Relaxed structures: P-4m2 HgCdTe2(001) [zincblende (100)] on F-43m BAs(100)

2 cells of HgCdTe2(001) on 4 of BAs(100), with [110] along [011]; the film is strained by +3.7% and +3.7% in the plane and −5.6% along its normal. The learned potential PET-MAD placed the film on the substrate, for up to three pairs of terminations. DFT then relaxed up to 6 Å on each side of the interface, with the rest of the substrate held and the rest of the film rigid, and the same atoms of each slab alone.

The strained slab of P-4m2 HgCdTe2(001) [zincblende (100)] alone (8 Cd, 8 Hg and 16 Te atoms), relaxed in r2SCAN+rVV10:
32
Lattice="6.7606 0 0 0 6.7606 0 0 0 35.84" pbc="T T F"
Hg 2.347 2.929 6.915
Te 0.483 1.066 7.01
Te 4.21 4.793 7.012
Cd 5.725 2.928 8.623
Cd 2.344 6.308 8.622
Te 4.03 1.241 10.182
Te 0.665 4.607 10.183
Hg 2.346 2.921 11.735
Hg 5.726 6.301 11.735
Te 0.656 1.231 13.288
Te 4.036 4.611 13.288
Cd 5.726 2.921 14.829
Cd 2.346 6.301 14.829
Te 4.036 1.231 16.369
Te 0.656 4.611 16.369
Hg 2.346 2.921 17.923
Hg 5.726 6.301 17.923
Te 0.656 1.231 19.476
Te 4.036 4.611 19.476
Cd 5.726 2.921 21.017
Cd 2.346 6.301 21.017
Te 4.036 1.231 22.557
Te 0.656 4.611 22.557
Hg 2.346 2.921 24.111
Hg 5.726 6.301 24.111
Te 0.653 1.223 25.674
Te 4.044 4.617 25.677
Cd 5.73 2.92 27.222
Cd 2.344 6.297 27.224
Te 3.861 1.404 28.834
Te 0.827 4.434 28.843
Hg 5.718 6.295 28.932

The interface (40 As, 40 B, 8 Cd, 8 Hg and 16 Te atoms), relaxed in r2SCAN+rVV10:
112
Lattice="6.7606 0 0 0 6.7606 0 0 0 61.44" pbc="T T F"
B 3.373 3.38 6.921
B 3.384 0 7.149
As 0.004 2.063 7.82
As 0.002 4.701 7.821
As 3.384 1.738 8.002
As 3.382 5.024 8.002
B 1.58 1.749 9.154
B 5.19 1.747 9.157
B 1.578 5.013 9.157
B 5.188 5.011 9.159
As 1.65 0.001 10.287
As 5.112 0 10.289
As 1.713 3.381 10.396
As 5.05 3.379 10.397
B 0 0 11.527
B 3.38 0 11.48
B 0.001 3.38 11.552
B 3.381 3.38 11.574
As 0 1.69 12.723
As 3.38 1.69 12.723
As 0 5.07 12.723
As 3.38 5.07 12.723
B 1.69 1.69 13.918
B 5.07 1.69 13.918
B 1.69 5.07 13.918
B 5.07 5.07 13.918
As 1.69 0 15.113
As 5.07 0 15.113
As 1.69 3.38 15.113
As 5.07 3.38 15.113
B 0 0 16.308
B 3.38 0 16.308
B 0 3.38 16.308
B 3.38 3.38 16.308
As 0 1.69 17.504
As 3.38 1.69 17.504
As 0 5.07 17.504
As 3.38 5.07 17.504
B 1.69 1.69 18.699
B 5.07 1.69 18.699
B 1.69 5.07 18.699
B 5.07 5.07 18.699
As 1.69 0 19.894
As 5.07 0 19.894
As 1.69 3.38 19.894
As 5.07 3.38 19.894
B 0 0 21.089
B 3.38 0 21.089
B 0 3.38 21.089
B 3.38 3.38 21.089
As 0 1.69 22.284
As 3.38 1.69 22.284
As 0 5.07 22.284
As 3.38 5.07 22.284
B 1.69 1.69 23.479
B 5.07 1.69 23.479
B 1.69 5.07 23.479
B 5.07 5.07 23.479
As 1.69 0 24.674
As 5.07 0 24.674
As 1.69 3.38 24.674
As 5.07 3.38 24.674
B 6.755 0.024 25.881
B 0 3.373 25.873
B 3.382 3.369 25.86
B 3.386 6.758 25.863
As 3.373 5.059 27.029
As 6.745 5.076 27.017
As 3.39 1.682 27.063
As 6.758 1.711 27.132
B 1.647 5.091 28.206
B 5.093 5.065 28.23
B 1.749 1.682 28.312
B 5.022 1.7 28.356
As 1.79 3.444 29.425
As 4.995 3.453 29.525
As 1.639 6.727 29.501
As 5.101 6.715 29.487
B 3.381 5.911 30.157
B 3.352 4.266 30.573
Hg 0.212 2.663 31.378
Te 2.812 3.931 32.765
Te 6.015 0.674 32.92
Cd 1.463 6.128 34.099
Cd 4.811 2.683 34.475
Te 6.488 4.463 35.814
Te 2.987 0.983 35.852
Hg 1.295 2.664 37.379
Hg 4.675 6.045 37.379
Te 6.365 0.974 38.932
Te 2.985 4.355 38.932
Cd 4.675 2.664 40.473
Cd 1.295 6.045 40.473
Te 2.985 0.974 42.013
Te 6.365 4.355 42.013
Hg 1.295 2.664 43.567
Hg 4.675 6.045 43.567
Te 6.365 0.974 45.121
Te 2.985 4.355 45.121
Cd 4.675 2.664 46.661
Cd 1.295 6.045 46.661
Te 2.985 0.974 48.201
Te 6.365 4.355 48.201
Hg 1.295 2.664 49.755
Hg 4.675 6.045 49.755
Te 6.362 0.967 51.318
Te 2.993 4.36 51.321
Cd 4.679 2.663 52.866
Cd 1.293 6.04 52.869
Te 2.81 1.147 54.479
Te 6.537 4.177 54.488
Hg 4.667 6.039 54.577
